Ti4CdAg (Pmmn)

Ti4CdAg was modelled from Ti2Au (I4/mmm; itself a constructed crystal) by making a 2 + 2 superlattice of Au and Cd (100) planes, then replacing Au by Ag.

How was it computed?
The DFT code relaxed the cell in PBEsol, with the DFT code's soft PAW datasets, plane waves to 420 eV, Gaussian smearing of 0.1 eV. A copy was also relaxed with the hybrid HSE06, the machine-learned potential MACE-MPA-0 and r2SCAN.

Computing times, on virtual CPUs of a shared AMD EPYC server
Method | k-points | One run
PBEsol | 12×6×3 | 75 s on 1 CPU
r2SCAN | 12×6×3 | 65 s on 1 CPU
HSE06 | 11×6×3 | 73 s on 8 CPUs
HISS | 11×6×3 | 84 s on 8 CPUs
MACE-MPA-0 | n/a | under 1 s on 1 CPU
One run is the wall time to compute the 12-atom cell from scratch, at fixed geometry with those k-points, plus any analysis of its bands, orbitals and charges, which differs between methods.

HSE06 tends to make a metal's bands too wide and its moments too large, so a GGA is often nearer to measurement. The density of states is a broadened average over interpolated bands, and can be 20% or more from the value at the Fermi level itself.

Where are the atoms?
The crystal is orthorhombic (Pmmn). Its primitive cell in POSCAR format:
Ti4CdAg
1.0
0 2.8477 0
0 0 5.6702
12.6939 0 0
Ti Cd Ag
8 2 2
Direct
0 0.9989 0.325
0 0.5015 0.3256
0.5 0.2511 0.825
0.5 0.7485 0.8256
0 0.9989 0.675
0 0.5015 0.6744
0.5 0.2511 0.175
0.5 0.7485 0.1744
0 0.0007 0
0.5 0.2493 0.5
0 0.4998 0
0.5 0.7502 0.5

What does the calculation predict?
Property | PBEsol | HSE06 | MACE-MPA-0 | r2SCAN
Formation energy (eV/atom) | −0.082 | −0.053 | −0.066 | −0.060
Volume per atom (Å³) | 17.08 | 17.75 | 17.80 | 17.61
Bulk modulus (GPa) | 112 | 101 | 101 | 107
Density of states within 0.4 eV of E_F (states/eV per atom) | 0.84 | 0.49 | n/a | 0.78
Shear modulus (GPa) | 42 | 48 | 33 | 42
Debye temperature from elasticity (K) | 324 | 350 | 292 | 328
Highest phonon at Γ (cm⁻¹) | 280 | 305 | 271 | 282

It has no band gap in PBEsol, and the states at the Fermi level are mainly Ti d. It has none in HSE06 or HISS either.

What is known of its stability?
At 0 K, PBEsol finds no imaginary vibration at the zone centre.